Relaxed structures: P63/mmc Ru(0001) on Fm-3m Pd(111)

1 cell of Ru(0001) on 1 of Pd(111), with [1-210] along [10-1]; the film is strained by +2.1% and +2.1% in the plane and −0.9% along its normal. The learned potential PET-MAD placed the film on the substrate, for up to three pairs of terminations. DFT then relaxed up to 6 Å on each side of the interface, with the rest of the substrate held and the rest of the film rigid, and the same atoms of each slab alone.

The interface (Pd6Ru6), relaxed in r2SCAN+rVV10:
12
Lattice="2.7557 0 0 -1.3779 2.3866 0 0 0 38.4" pbc="T T F"
Pd 1.381 0.795 7.289
Pd 0.001 1.588 9.544
Pd 0 0 11.772
Pd 1.367 0.802 14.01
Pd -0.005 1.594 16.26
Pd -1.374 2.384 18.523
Ru 1.376 0.796 20.706
Ru 1.378 2.385 22.742
Ru 1.392 0.785 24.844
Ru 1.376 2.385 26.954
Ru 1.375 0.795 29.085
Ru 1.376 2.386 31.114

The strained slab of P63/mmc Ru(0001) alone (Ru6), relaxed in r2SCAN+rVV10:
6
Lattice="2.7557 0 0 -1.3779 2.3866 0 0 0 24" pbc="T T F"
Ru 1.384 0.791 6.82
Ru -1.378 2.386 8.828
Ru 1.387 0.789 10.939
Ru -1.376 2.385 13.045
Ru 1.379 0.795 15.176
Ru -1.376 2.385 17.205
